Relaxed surfaces of SrCdZn3Se5 (P213)

Miller indices refer to the conventional cell with roughly a = 10.0 Å. A slab's termination, or an adsorbate's site, needn't be the most stable one. Unless it was free, the lattice is the bulk crystal's, which may come from another functional.

A (110) slab (8 Cd, 40 Se, 8 Sr and 24 Zn atoms), relaxed in r2SCAN+rVV10:
80
Lattice="9.9624 0 0 0 14.089 0 0 0 29.1889" pbc="T T F"
Se 7.943 3.915 7.936
Se 6.678 0.071 7.985
Se 4.456 6.685 8.175
Zn 6.223 2.418 8.346
Se 5.609 10.559 8.317
Zn 3.961 8.951 8.709
Cd 6.922 6.048 8.965
Zn 3.308 4.823 9.09
Se 8.42 8.178 9.058
Zn 5.139 12.765 9.086
Se 4.085 2.637 9.355
Sr 1.089 12.255 9.415
Se 0.588 1.136 9.705
Se 1.965 9.337 9.966
Cd 8.158 0.119 10.15
Zn 7.089 9.805 10.203
Se 1.357 5.455 10.396
Zn 0.144 7.65 10.661
Sr 8.883 3.544 10.777
Se 3.623 13.107 10.944
Se 8.567 11.683 11.047
Sr 3.908 7.093 11.465
Zn 5.183 3.027 11.559
Se 6.312 5.238 11.622
Zn 1.762 0.778 11.782
Cd 3.23 10.655 11.897
Se 6.974 1.384 12.185
Se 5.583 9.509 12.254
Sr 6.095 12.599 12.819
Se 3.202 2.425 12.892
Cd 1.713 4.554 12.86
Se 9.28 7.903 12.902
Zn 9.626 11.878 13.313
Zn 7.876 5.971 13.391
Se 0.555 14.086 13.718
Zn 8.723 1.616 13.952
Se 9.341 4.031 13.971
Se 1.648 10.579 13.951
Se 2.888 6.485 14.256
Zn 1.115 8.233 14.483
Zn 6.096 9.379 14.705
Se 7.869 11.127 14.933
Zn 3.742 1.906 15.237
Se 6.629 7.032 15.238
Se 4.36 13.58 15.218
Se 5.536 3.525 15.47
Zn 2.895 11.641 15.798
Zn 4.645 5.733 15.876
Se 8.183 1.097 16.297
Se 4.299 9.708 16.287
Cd 6.694 13.057 16.329
Sr 1.114 5.012 16.37
Se 0.602 8.102 16.934
Se 1.993 2.138 17.004
Cd 8.211 6.957 17.292
Zn 6.743 2.745 17.407
Zn 0.202 0.496 17.63
Se 1.33 12.373 17.567
Sr 8.889 10.518 17.724
Se 3.586 5.928 18.142
Se 8.605 4.505 18.245
Sr 3.902 14.067 18.412
Zn 5.125 9.961 18.528
Se 6.338 12.157 18.793
Cd 3.177 3.404 19.039
Zn 2.108 7.806 18.986
Se 6.946 8.274 19.223
Se 5.569 2.386 19.483
Se 9.066 0.885 19.834
Sr 6.07 5.356 19.774
Zn 0.158 4.846 20.103
Se 3.439 9.433 20.131
Zn 8.289 12.788 20.099
Cd 1.941 11.563 20.224
Zn 8.943 8.66 20.48
Zn 1.241 1.104 20.842
Se 0.628 7.052 20.872
Se 9.438 10.926 21.014
Se 1.697 3.451 21.204
Se 2.961 13.697 21.252

A (210) slab (12 Cd, 60 Se, 12 Sr and 36 Zn atoms), relaxed in r2SCAN+rVV10:
120
Lattice="9.9624 0 0 0 22.2766 0 0 0 29.314" pbc="T T F"
Se 4.907 21.753 7.633
Se 0.573 20.059 7.805
Se 8.358 15.731 7.85
Se 4.361 3.334 8.036
Cd 8.88 18.171 8.203
Zn 3.381 1.09 8.282
Se 2.888 10.227 8.932
Zn 3.957 5.415 9.128
Cd 6.596 2.707 9.152
Se 8.438 4.438 9.168
Se 5.585 7.064 9.307
Sr 8.624 21.731 9.489
Se 1.298 1.359 9.562
Sr 6.037 16.241 9.698
Se 1.951 14.269 9.849
Zn 9.757 15.398 9.79
Zn 1.464 19.121 9.75
Zn 5.197 20.998 9.849
Se 6.772 10.496 9.958
Se 6.942 19.163 10.023
Zn 4.681 9.209 10.158
Se 1.906 5.342 10.388
Zn 0.185 3.464 10.541
Zn 2.289 11.923 10.478
Sr 1.227 8.407 10.59
Zn 7.114 5.796 10.747
Se 6.218 0.835 10.956
Zn 6.222 12.479 11.041
Se 3.252 20.086 11.025
Se 0.471 17.44 11.097
Sr 3.663 2.754 11.221
Se 7.829 14.27 11.336
Cd 1.681 22.083 11.686
Zn 8.615 18.908 11.835
Cd 8.129 9.812 12.046
Zn 2.784 14.811 12.025
Se 8.654 7.2 12.129
Se 0.57 11.043 12.173
Se 4.176 12.684 12.213
Se 4.417 16.66 12.327
Se 3.652 8.605 12.534
Se 5.566 4.727 12.581
Cd 3.218 6.026 12.593
Se 9.32 21.216 12.566
Zn 7.919 1.019 12.737
Se 9.337 2.984 12.755
Zn 3.806 18.934 13.128
Cd 6.707 15.688 13.256
Se 2.855 1.176 13.654
Zn 1.878 9.797 13.834
Sr 8.828 12.895 13.948
Se 8.121 17.757 13.915
Se 5.569 20.388 13.859
Sr 6.081 7.489 14.042
Se 1.238 14.855 13.989
Zn 9.656 6.629 14.346
Zn 1.116 2.799 14.44
Se 7.022 10.378 14.435
Zn 5.173 12.047 14.408
Se 1.684 5.192 14.527
Se 6.666 1.491 14.787
Zn 6.097 3.884 14.874
Zn 0.192 16.913 14.906
Se 2.041 18.582 14.879
Zn 4.675 0.054 14.968
Se 6.219 14.104 15.325
Sr 1.1 21.47 15.272
Se 3.14 11.202 15.399
Sr 3.847 16.064 15.366
Se 0.587 8.571 15.455
Zn 6.859 19.163 15.48
Se 7.836 5.507 15.66
Cd 1.726 13.271 16.058
Zn 8.787 10.026 16.186
Se 4.356 3.699 16.559
Zn 2.938 5.664 16.577
Cd 8.199 0.657 16.721
Se 0.584 1.956 16.733
Se 4.339 7.744 16.748
Se 8.633 20.355 16.78
Se 9.398 12.3 16.987
Se 9.157 16.276 17.101
Se 5.551 17.916 17.141
Se 3.673 21.76 17.185
Zn 7.765 14.148 17.289
Cd 3.148 19.148 17.268
Zn 3.633 10.052 17.479
Cd 6.662 6.877 17.628
Se 2.848 14.69 17.978
Sr 8.644 3.928 18.093
Se 5.453 11.519 18.217
Se 8.234 8.874 18.289
Zn 1.24 16.481 18.273
Se 1.236 5.848 18.358
Zn 2.133 0.887 18.567
Sr 6.208 20.553 18.724
Zn 5.166 3.219 18.773
Zn 7.27 17.037 18.836
Se 6.887 1.341 18.926
Zn 9.662 19.751 19.156
Se 1.961 9.796 19.291
Se 1.791 18.464 19.355
Zn 0.216 7.961 19.465
Zn 4.776 13.561 19.524
Se 6.932 14.691 19.465
Zn 6.446 9.838 19.564
Sr 1.055 12.718 19.616
Se 6.279 5.324 19.752
Sr 3.643 7.228 19.825
Se 0.604 21.895 20.007
Se 3.456 2.245 20.146
Zn 8.938 1.268 20.186
Cd 1.614 3.976 20.162
Se 7.869 18.733 20.382
Zn 8.362 5.593 21.032
Cd 3.899 10.788 21.111
Se 9.342 3.349 21.278
Se 5.554 8.901 21.509
Se 3.377 13.228 21.464
Se 9.889 7.206 21.681

A (201) slab (12 Cd, 60 Se, 12 Sr and 36 Zn atoms), relaxed in r2SCAN+rVV10:
120
Lattice="9.9624 0 0 0 22.2766 0 0 0 28.5236" pbc="T T F"
Se 0.632 4.732 7.592
Se 5.363 22.172 7.832
Sr 8.63 7.18 8.091
Sr 1.264 1.549 8.15
Se 6.392 9.154 8.158
Se 9.614 11.921 8.415
Se 1.839 14.827 8.449
Zn 4.027 20.442 8.543
Zn 9.494 14.308 8.702
Se 4.311 18.106 8.928
Se 8.395 19.913 9.184
Se 3.589 2.861 9.391
Cd 8.96 3.982 9.427
Zn 7.891 10.579 9.373
Se 7.721 15.584 9.564
Zn 6.884 21.739 9.61
Zn 2.056 4.679 9.687
Se 1.934 21.203 9.653
Cd 1.957 8.762 9.816
Zn 1.514 12.85 9.836
Cd 6.733 18.095 9.877
Se 8.705 1.469 9.995
Se 3.438 6.728 9.983
Zn 5.717 7.845 10.003
Zn 2.818 16.402 9.999
Se 6.987 5.608 10.107
Se 3.077 11.034 10.098
Zn 6.079 14.129 10.369
Se 9.46 8.665 10.616
Zn 0.122 19.93 10.889
Cd 3.208 0.815 11.01
Se 6.669 11.907 11.058
Sr 6.046 2.829 11.205
Se 4.094 14.791 11.375
Se 1.235 17.711 11.431
Zn 8.873 6.415 11.537
Se 0.613 4.674 11.684
Sr 3.751 19.524 11.763
Se 5.533 22.08 11.818
Zn 4.642 10.885 11.934
Zn 9.66 2.351 12.142
Se 0.579 13.565 12.202
Se 5.456 8.6 12.367
Zn 3.633 6.872 12.455
Sr 8.788 16.161 12.456
Sr 1.107 10.521 12.617
Se 6.299 17.984 12.625
Se 9.293 20.898 12.941
Cd 8.203 12.655 13.031
Se 1.705 1.409 13.078
Se 4.325 4.649 13.232
Zn 5.228 15.845 13.241
Se 7.838 2.318 13.809
Se 8.228 6.552 13.845
Se 1.955 7.811 14.024
Se 3.641 11.788 14.024
Zn 7.887 19.277 14.043
Zn 6.067 0.564 14.124
Cd 1.659 17.706 14.052
Zn 2.036 13.701 14.185
Zn 7.018 8.575 14.338
Zn 1.085 21.713 14.399
Zn 2.906 2.999 14.48
Cd 6.64 4.57 14.472
Se 8.622 10.489 14.5
Se 6.936 14.466 14.5
Se 3.247 15.725 14.679
Se 2.856 19.959 14.714
Zn 0.246 6.432 15.283
Se 9.306 17.627 15.291
Se 6.686 20.867 15.446
Cd 3.222 9.621 15.492
Se 4.312 1.379 15.582
Se 1.318 4.293 15.899
Sr 6.089 11.755 15.906
Sr 3.807 6.116 16.068
Zn 8.614 15.404 16.068
Se 0.475 13.676 16.156
Se 5.56 8.712 16.322
Zn 4.679 19.926 16.381
Zn 9.623 11.392 16.589
Se 0.552 0.197 16.706
Sr 8.733 2.752 16.761
Se 5.594 17.603 16.839
Zn 3.892 15.862 16.987
Se 6.216 4.565 17.092
Se 9.075 7.486 17.148
Sr 1.065 19.448 17.319
Se 1.688 10.37 17.466
Cd 8.19 21.462 17.514
Zn 5.104 2.346 17.635
Se 4.479 13.611 17.907
Zn 1.098 8.148 18.155
Se 8.058 11.243 18.426
Se 2.006 16.669 18.417
Zn 7.799 5.874 18.525
Zn 0.735 14.432 18.521
Se 8.419 15.548 18.541
Se 3.724 20.808 18.529
Cd 1.752 4.181 18.646
Zn 6.496 9.426 18.687
Cd 6.939 13.515 18.708
Zn 7.037 17.598 18.836
Zn 1.903 0.538 18.913
Se 6.915 1.073 18.871
Se 2.74 6.692 18.96
Cd 3.978 18.295 19.097
Se 8.57 19.416 19.132
Zn 2.91 11.697 19.151
Se 3.414 2.364 19.339
Se 9.292 4.171 19.596
Zn 4.513 7.969 19.822
Zn 9.008 1.835 19.981
Se 6.82 7.45 20.074
Se 4.632 10.356 20.108
Se 1.411 13.122 20.366
Sr 3.649 15.096 20.432
Sr 6.246 20.728 20.373
Se 0.382 0.104 20.692
Se 5.613 17.545 20.932

A (211) slab (12 Cd, 60 Se, 12 Sr and 36 Zn atoms), relaxed in r2SCAN+rVV10 with the first 54 atoms held:
120
Lattice="14.089 0 0 0 17.2554 0 0 0 29.2365" pbc="T T F"
Zn 12.893 16.609 12.111
Se 8.09 3.616 12.164
Se 10.567 0.098 12.267
Cd 10.567 2.698 12.267
Se 10.567 6.813 12.267
Zn 4.718 7.737 12.284
Se 2.476 12.118 12.253
Sr 10.567 12.426 12.267
Sr 0 3.527 12.459
Se 4.617 1.885 12.899
Se 7.044 7.637 13.037
Zn 8.072 9.858 13.034
Se 12.94 14.286 13.02
Sr 1.927 15.031 13.188
Zn 6.461 13.488 13.257
Se 0.535 0.615 13.402
Cd 1.029 6.77 13.707
Zn 4.106 4.106 13.791
Se 6.178 11.15 13.801
Se 2.987 8.534 13.903
Se 8.729 14.286 13.947
Zn 12.478 9.858 14.045
Se 4.85 15.12 14.241
Zn 2.223 10.858 14.398
Zn 9.539 16.609 14.36
Se 11.716 3.616 14.463
Zn 11.179 6.059 14.481
Se 10.056 10.242 14.507
Zn 5.133 0.307 14.697
Se 1.838 4.49 14.772
Se 12.995 7.637 14.933
Se 7.555 0.615 15.214
Sr 8.639 3.527 15.222
Se 0 11.15 15.301
Zn 13.477 13.488 15.328
Cd 7.044 6.77 15.489
Se 5.717 4.49 15.657
Cd 9.538 12.521 15.74
Zn 1.299 0.307 15.758
Se 11.433 16.902 15.834
Zn 5.849 10.858 16.178
Se 1.046 15.12 16.231
Se 3.522 1.061 16.335
Se 9.521 6.366 16.32
Sr 3.522 6.674 16.335
Se 3.522 11.601 16.335
Cd 3.522 14.202 16.335
Zn 11.763 1.985 16.351
Sr 7.044 15.031 16.527
Se 11.661 13.388 16.966
Se 0 1.885 17.104
Zn 1.028 4.106 17.101
Se 5.896 8.534 17.087
Sr 8.972 9.279 17.255
Se 10.576 11.31 7.779
Se 11.978 7.643 8.646
Zn 11.897 13.028 8.642
Se 0.177 13.195 8.808
Cd 8.558 12.258 9.317
Zn 10.912 9.516 9.514
Zn 0.803 15.373 9.473
Zn 13.671 2.034 9.662
Se 13.163 16.964 9.677
Se 1.846 2.837 9.835
Se 10.114 14.33 9.834
Se 11.92 3.564 10.175
Se 6.954 17.121 10.313
Zn 12 6.104 10.382
Se 4.577 9.208 10.354
Se 2.975 15.934 10.417
Zn 5.312 15.371 10.642
Zn 9.124 16.255 10.737
Zn 2.406 4.992 10.798
Se 8.858 10.153 10.797
Se 6.182 13.169 10.777
Sr 1.632 9.26 11.04
Se 0.499 6.374 11.171
Cd 14.063 12.51 11.351
Zn 4.714 11.272 11.467
Cd 2.532 0.997 11.562
Se 12.782 10.25 11.646
Zn 6.637 1.779 11.684
Se 4.51 5.363 11.742
Zn 8.427 5.953 12.111
Zn 13.353 7.741 17.305
Zn 1.353 11.035 17.463
Se 7.591 12.099 17.528
Cd 7.958 0.937 17.873
Se 13.214 5.388 17.93
Se 1.583 8.567 17.887
Zn 11.116 15.658 17.882
Se 9.969 2.759 17.958
Zn 5.491 3.843 18.068
Se 11.842 9.316 18.439
Zn 4.135 0.229 18.543
Se 4.634 15.054 18.534
Se 3.016 4.464 18.57
Zn 9.317 5.066 18.61
Se 8.891 15.949 18.878
Zn 12.184 12.136 18.976
Zn 6.827 7.607 19.13
Se 5.914 1.79 19.208
Cd 1.409 6.365 19.329
Sr 1.591 15.04 19.297
Se 6.964 5.314 19.397
Se 0.523 12.102 19.443
Cd 0.017 0.908 19.531
Zn 8.794 11.545 19.616
Se 12.724 15.949 19.741
Sr 10.679 0.812 20.247
Cd 10.365 8.036 20.192
Se 8.057 9.262 20.332
Se 2.462 0.519 20.407
Zn 12.751 4.996 20.372
Sr 14.067 9.306 20.434
Se 10.444 5.591 20.733
Se 10.67 12.174 20.782
Se 12.982 2.691 21.184
Sr 1.791 3.367 21.174
Se 0.388 6.393 21.661

A (211) slab (20 Cd, 100 Se, 20 Sr and 60 Zn atoms), relaxed in r2SCAN+rVV10 with the first 54 atoms held:
200
Lattice="14.089 0 0 0 17.2554 0 0 0 37.3707" pbc="T T F"
Zn 5.849 10.858 16.178
Se 1.046 15.12 16.231
Se 3.522 1.061 16.335
Se 9.521 6.366 16.32
Sr 3.522 6.674 16.335
Se 3.522 11.601 16.335
Cd 3.522 14.202 16.335
Zn 11.763 1.985 16.351
Sr 7.044 15.031 16.527
Se 11.661 13.388 16.966
Se 0 1.885 17.104
Zn 1.028 4.106 17.101
Se 5.896 8.534 17.087
Zn 13.505 7.737 17.324
Sr 8.972 9.279 17.255
Se 7.58 12.118 17.469
Cd 8.074 1.018 17.774
Se 13.223 5.398 17.868
Zn 11.15 15.61 17.858
Se 10.032 2.782 17.97
Se 1.684 8.534 18.014
Zn 5.433 4.106 18.112
Se 11.894 9.368 18.309
Zn 2.495 10.858 18.428
Zn 4.134 0.307 18.548
Zn 9.268 5.106 18.465
Se 4.671 15.12 18.531
Se 3.012 4.49 18.574
Zn 12.178 11.811 18.765
Se 8.883 15.994 18.84
Se 5.95 1.885 19
Se 0.511 12.118 19.281
Sr 1.595 15.031 19.289
Se 7.044 5.398 19.369
Zn 6.432 7.737 19.395
Cd 0 1.018 19.556
Se 12.762 15.994 19.724
Cd 2.493 6.77 19.807
Zn 8.343 11.811 19.825
Se 4.389 11.15 19.901
Zn 12.893 5.106 20.245
Se 8.09 9.368 20.299
Se 2.476 0.615 20.388
Sr 10.567 0.923 20.402
Se 10.567 5.849 20.402
Cd 10.567 8.45 20.402
Se 10.567 12.565 20.402
Zn 4.718 13.488 20.418
Sr 0 9.279 20.594
Se 4.617 7.637 21.033
Se 12.94 2.782 21.154
Se 7.044 13.388 21.172
Zn 8.072 15.61 21.168
Sr 1.927 3.527 21.322
Se 10.571 11.38 7.777
Se 11.991 7.672 8.568
Zn 11.908 13.068 8.682
Se 0.189 13.216 8.817
Cd 8.552 12.288 9.329
Zn 10.952 9.548 9.461
Zn 0.771 15.394 9.503
Zn 13.706 2.035 9.704
Se 13.136 16.987 9.735
Se 1.852 2.87 9.803
Se 10.132 14.339 9.913
Se 11.991 3.643 10.065
Zn 12.066 6.183 10.334
Se 4.571 9.303 10.282
Se 2.978 15.902 10.419
Se 6.999 17.111 10.385
Zn 5.332 15.384 10.608
Se 8.872 10.111 10.741
Se 6.19 13.171 10.715
Zn 2.371 4.988 10.819
Zn 9.175 16.251 10.88
Sr 1.66 9.3 11.067
Se 0.505 6.415 11.197
Cd 0.056 12.5 11.364
Cd 2.55 1.005 11.46
Se 12.814 10.244 11.566
Zn 4.782 11.252 11.607
Zn 6.585 1.756 11.741
Se 4.495 5.371 11.715
Cd 10.489 2.854 11.995
Zn 4.657 7.785 12.116
Se 8.019 3.632 12.164
Zn 8.44 6.012 12.16
Sr 10.578 12.296 12.22
Zn 12.846 16.643 12.179
Se 10.649 6.76 12.275
Se 10.539 0.232 12.385
Se 2.543 12.136 12.369
Sr 13.968 3.633 12.577
Se 4.554 1.813 12.951
Zn 8.171 9.795 12.994
Se 12.978 14.284 12.979
Se 6.974 7.652 13.051
Zn 6.641 13.518 13.13
Sr 1.941 15.043 13.218
Se 0.587 0.655 13.326
Cd 1.049 6.838 13.739
Zn 4.136 4.118 13.772
Se 6.258 11.187 13.764
Se 3.014 8.555 13.921
Zn 12.565 9.885 13.982
Se 8.818 14.315 13.953
Se 4.909 15.068 14.182
Se 11.604 3.556 14.428
Zn 2.147 10.859 14.422
Zn 11.223 6.023 14.514
Se 10.088 10.204 14.545
Zn 9.571 16.645 14.462
Zn 5.094 0.227 14.736
Se 1.866 4.505 14.767
Se 12.993 7.65 14.948
Se 7.532 0.605 15.209
Sr 8.628 3.516 15.223
Zn 13.477 13.475 15.298
Se 14.062 11.14 15.413
Cd 7.042 6.764 15.496
Zn 1.287 0.32 15.714
Se 5.715 4.479 15.655
Cd 9.562 12.485 15.737
Se 11.491 16.892 15.866
Zn 6.459 2.022 21.414
Se 0.529 6.361 21.518
Cd 1.043 12.522 21.834
Zn 4.106 9.837 21.913
Se 6.196 16.921 21.986
Se 8.717 2.778 22.113
Se 3.013 14.272 22.053
Zn 12.493 15.553 22.174
Se 4.838 3.603 22.392
Zn 9.49 5.117 22.509
Zn 2.458 16.643 22.512
Se 11.7 9.358 22.609
Zn 11.093 11.759 22.619
Se 10.099 16.062 22.591
Zn 5.116 6.042 22.85
Se 1.839 10.239 22.885
Se 12.95 13.334 22.998
Se 7.516 6.313 23.424
Sr 8.62 9.154 23.393
Se 0.104 16.968 23.357
Zn 13.446 2.083 23.504
Cd 7.058 12.385 23.568
Se 5.695 10.161 23.809
Cd 9.543 1.066 23.917
Se 11.451 5.381 23.872
Zn 1.313 6.05 23.869
Se 1.057 3.617 24.372
Se 3.501 6.848 24.44
Zn 5.877 16.62 24.357
Zn 11.72 7.69 24.474
Se 9.49 11.996 24.544
Sr 3.521 12.344 24.497
Se 3.526 0.114 24.575
Cd 3.564 2.767 24.559
Sr 7.007 3.539 24.872
Se 11.655 1.924 25.146
Se 5.868 14.242 25.091
Sr 9 14.961 25.14
Se 14.036 7.557 25.2
Zn 1.035 9.682 25.163
Zn 13.339 13.406 25.375
Zn 1.307 16.743 25.55
Se 7.658 0.551 25.72
Zn 11.116 4.233 25.977
Se 13.233 11.055 26.013
Se 1.544 14.279 25.962
Cd 7.937 6.681 26.063
Se 9.977 8.447 26.132
Zn 5.463 9.571 26.244
Se 11.809 14.995 26.424
Zn 4.086 6.027 26.675
Se 2.976 10.149 26.691
Se 4.596 3.595 26.783
Zn 9.258 10.712 26.841
Se 8.93 4.458 27.073
Zn 6.805 13.332 27.11
Zn 12.239 0.729 27.155
Se 5.889 7.524 27.388
Cd 1.37 12.081 27.408
Sr 1.551 3.543 27.456
Se 0.558 0.572 27.557
Se 6.91 11.056 27.552
Cd 14.087 6.683 27.669
Zn 8.903 17.134 27.729
Se 12.705 4.462 27.864
Cd 10.354 13.697 28.161
Se 8.063 14.913 28.357
Se 2.431 6.295 28.546
Sr 10.674 6.562 28.468
Zn 12.736 10.721 28.458
Sr 13.941 15.048 28.508
Se 10.442 11.299 28.894
Se 10.778 0.432 28.961
Se 12.975 8.438 29.335
Sr 1.772 9.145 29.336
Se 0.357 12.143 29.746

A (111) slab (8 Cd, 40 Se, 8 Sr and 24 Zn atoms), relaxed in r2SCAN+rVV10 with the first 32 atoms held:
80
Lattice="14.089 0 0 7.0445 12.2014 0 0 0 26.4139" pbc="T T F"
Se 12.995 4.699 11.231
Se 17.611 8.904 11.231
Se 11.661 10.8 11.231
Zn 4.106 0.99 11.331
Zn 11.179 3.061 11.331
Zn 5.849 8.151 11.331
Cd 7.044 4.067 12.044
Se 11.716 0.752 12.128
Se 1.838 1.679 12.128
Se 7.58 9.77 12.128
Sr 8.639 0.921 12.873
Sr 3.522 4.259 12.873
Sr 8.972 7.021 12.873
Se 5.717 1.974 12.962
Se 9.521 3.964 12.962
Se 5.896 6.263 12.962
Zn 13.505 5.591 13.452
Zn 16.584 8.901 13.452
Zn 12.178 9.912 13.452
Se 15.773 6.572 13.836
Se 11.894 7.457 13.836
Se 14.6 10.374 13.836
Zn 15.116 2.093 14.452
Zn 8.343 10.265 14.452
Zn 18.807 12.045 14.452
Se 13.223 3.567 14.744
Se 18.478 9.668 14.744
Se 10.567 11.168 14.744
Se 0 0 15.195
Zn 5.433 2.43 15.405
Zn 9.268 3.49 15.405
Zn 6.432 6.281 15.405
Se 14.478 2.342 8.015
Se 8.878 10.693 8.015
Se 18.911 11.367 8.015
Zn 2.211 0.847 8.179
Zn 12.25 1.491 8.179
Zn 6.673 9.863 8.179
Se 4.398 1.418 8.863
Se 10.661 3.1 8.863
Se 6.074 7.683 8.863
Zn 8.527 2.168 9.129
Zn 4.658 3.733 9.129
Zn 7.948 6.301 9.129
Se 14.089 8.134 9.233
Se 7.044 4.067 9.267
Se 17.058 5.18 9.896
Se 10.046 7.04 9.896
Se 15.163 12.183 9.896
Zn 12.42 6.678 10.118
Zn 16.185 7.417 10.118
Zn 13.662 10.308 10.118
Cd 15.104 3.486 10.308
Cd 9.556 9.579 10.308
Cd 17.607 11.337 10.308
Sr 0 0 10.511
Se 9.981 1.114 15.632
Se 3.019 3.001 15.632
Se 8.134 8.087 15.632
Se 7.044 4.067 16.012
Cd 16.63 5.601 16.235
Cd 10.624 7.201 16.235
Cd 15.013 11.602 16.235
Sr 14.089 8.134 16.298
Se 5.93 0.717 17.077
Zn 12.842 4.113 17.103
Se 10.503 4.776 17.077
Se 4.701 6.707 17.077
Zn 18.195 9.065 17.103
Zn 11.23 11.225 17.103
Cd 0 0 17.843
Se 14.634 5.618 17.938
Se 11.638 8.92 17.938
Se 15.995 9.864 17.938
Sr 10.716 0.098 18.466
Sr 1.771 2.872 18.466
Sr 8.646 9.231 18.466
Se 12.942 2.193 18.71
Se 19.808 10.112 18.71
Se 9.517 12.098 18.71

A (221) slab (16 Cd, 80 Se, 16 Sr and 48 Zn atoms), relaxed in r2SCAN+rVV10 with the first 86 atoms held:
160
Lattice="14.089 0 0 7.0445 21.1334 0 0 0 30.7688" pbc="T T F"
Se 4.617 0.73 11.962
Se 1.838 3.939 11.988
Sr 3.522 6.624 12.002
Se 11.894 9.963 12.059
Se 7.044 14.898 12.075
Se 11.716 3.047 12.24
Se 9.521 6.364 12.168
Zn 13.505 8.062 12.197
Se 15.773 9.112 12.299
Se 4.389 12.337 12.33
Se 17.076 16.131 12.264
Se 17.611 20.039 12.478
Se 5.717 4.449 12.71
Zn 19.938 19.341 12.78
Sr 8.639 3.411 12.911
Cd 15.118 14.577 13.122
Se 7.58 21.116 13.106
Se 12.995 15.993 13.623
Se 8.09 11.112 13.683
Zn 6.432 9.258 13.888
Se 13.223 6.467 13.991
Sr 14.089 11.209 13.976
Zn 15.116 4.969 14.111
Zn 11.179 14.444 14.165
Zn 5.133 0.48 14.342
Cd 10.567 10.422 14.298
Se 7.555 1.029 14.586
Zn 9.268 6.573 14.647
Cd 7.044 15.606 14.578
Sr 8.972 18.674 14.571
Zn 16.584 20.64 14.617
Zn 11.763 2.804 14.723
Zn 18.195 12.451 14.729
Cd 16.582 8.707 14.783
Zn 5.433 5.553 14.936
Se 19.985 17.969 14.863
Se 3.012 6.133 15.092
Zn 1.299 1.092 15.207
Se 3.522 2.041 15.243
Se 7.044 7.333 15.216
Se 4.617 10.122 15.283
Se 15.927 13.331 15.308
Sr 17.611 16.016 15.323
Se 14.089 3.157 15.396
Se 11.894 19.356 15.379
Se 9.521 15.757 15.489
Zn 13.505 17.455 15.518
Se 10.032 4.39 15.585
Se 11.716 12.439 15.561
Se 15.773 18.504 15.62
Se 11.433 0.596 15.651
Se 10.567 8.298 15.799
Se 5.717 13.842 16.031
Zn 12.893 7.601 16.101
Sr 8.639 12.804 16.231
Cd 8.074 2.836 16.443
Se 14.624 9.376 16.427
Se 5.95 4.252 16.944
Se 8.09 20.504 17.004
Zn 6.432 18.651 17.209
Se 13.223 15.859 17.312
Sr 14.089 20.602 17.297
Zn 15.116 14.362 17.432
Zn 4.134 2.703 17.486
Cd 10.567 19.814 17.618
Zn 5.133 9.872 17.662
Cd 14.089 3.865 17.899
Sr 16.016 6.934 17.892
Zn 9.539 8.9 17.938
Se 7.555 10.422 17.906
Zn 11.15 0.71 18.05
Zn 11.763 12.197 18.044
Zn 9.268 15.966 17.968
Cd 16.582 18.099 18.104
Se 12.94 6.228 18.184
Zn 5.433 14.945 18.257
Se 17.1 15.526 18.412
Zn 15.388 10.484 18.528
Se 7.044 16.726 18.537
Se 8.883 1.59 18.629
Sr 10.567 4.276 18.644
Se 17.611 11.433 18.564
Se 18.706 19.515 18.604
Se 4.85 7.615 18.7
Se 14.089 12.55 18.717
Se 2.476 4.016 18.81
Se 14.48 3.511 7.995
Zn 12.234 2.735 8.286
Zn 2.25 2.141 8.475
Se 10.639 4.417 8.61
Se 7.022 5.667 8.641
Se 11.87 0.412 8.713
Zn 4.688 5.095 8.773
Se 8.862 20.921 8.906
Se 4.455 2.739 8.978
Zn 8.384 3.803 9.039
Se 3.141 6.797 9.02
Zn 20.757 20.15 9.289
Cd 15.117 5.477 9.698
Se 12.977 6.874 10.174
Se 8.118 1.748 10.305
Se 6.087 18.22 10.551
Se 14.084 18.787 10.76
Cd 10.545 1.013 10.893
Sr 14.098 1.936 10.854
Zn 11.395 5.209 10.888
Zn 6.631 0.016 10.975
Cd 6.971 6.267 11.218
Se 14.569 12.847 11.177
Zn 7.957 16.973 11.209
Zn 4.096 3.087 11.418
Sr 8.911 9.154 11.357
Cd 9.561 20.445 11.375
Se 5.959 8.687 11.535
Zn 12.277 12.244 11.486
Zn 16.407 11.359 11.704
Se 10.63 13.909 11.729
Se 10.056 17.896 11.737
Zn 16.176 18.313 11.789
Zn 18.762 14.591 11.869
Zn 12.439 17.588 11.99
Zn 8.558 13.031 12.393
Zn 6.537 5.783 18.817
Se 11.499 9.953 18.843
Se 9.996 13.762 18.828
Se 4.644 0.741 18.862
Se 8.78 6.759 19.035
Se 10.496 17.743 19.157
Se 12.85 2.025 19.344
Zn 12.83 17.095 19.396
Sr 1.73 1.043 19.458
Se 14.626 18.788 19.719
Cd 7.949 12.284 19.826
Se 15.16 8.707 20.296
Se 5.931 13.787 20.343
Zn 8.251 3.04 20.533
Se 6.105 3.935 20.485
Zn 13.27 7.091 20.612
Sr 7.065 9.029 20.825
Zn 4.168 12.182 20.8
Cd 3.611 8.146 21.033
Zn 2.186 4.852 21.101
Sr 15.825 16.311 21.121
Zn 12.42 3.543 21.187
Cd 14.077 13.37 21.225
Zn 11.147 10.144 21.268
Se 12.914 15.716 21.476
Cd 9.544 6.493 21.734
Se 10.129 3.824 21.782
Sr 10.692 13.612 21.839
Se 14.05 5.027 21.92
Se 8.974 11.121 21.939
Zn 5.909 5.633 22.137
Se 11.656 7.919 22.131
Se 16.549 13.507 22.096
Se 4.585 10.22 22.266
Se 3.571 5.992 22.584
Sr 15.673 10.683 22.64
Se 12.749 11.574 22.588
Se 7.436 7.062 23.1
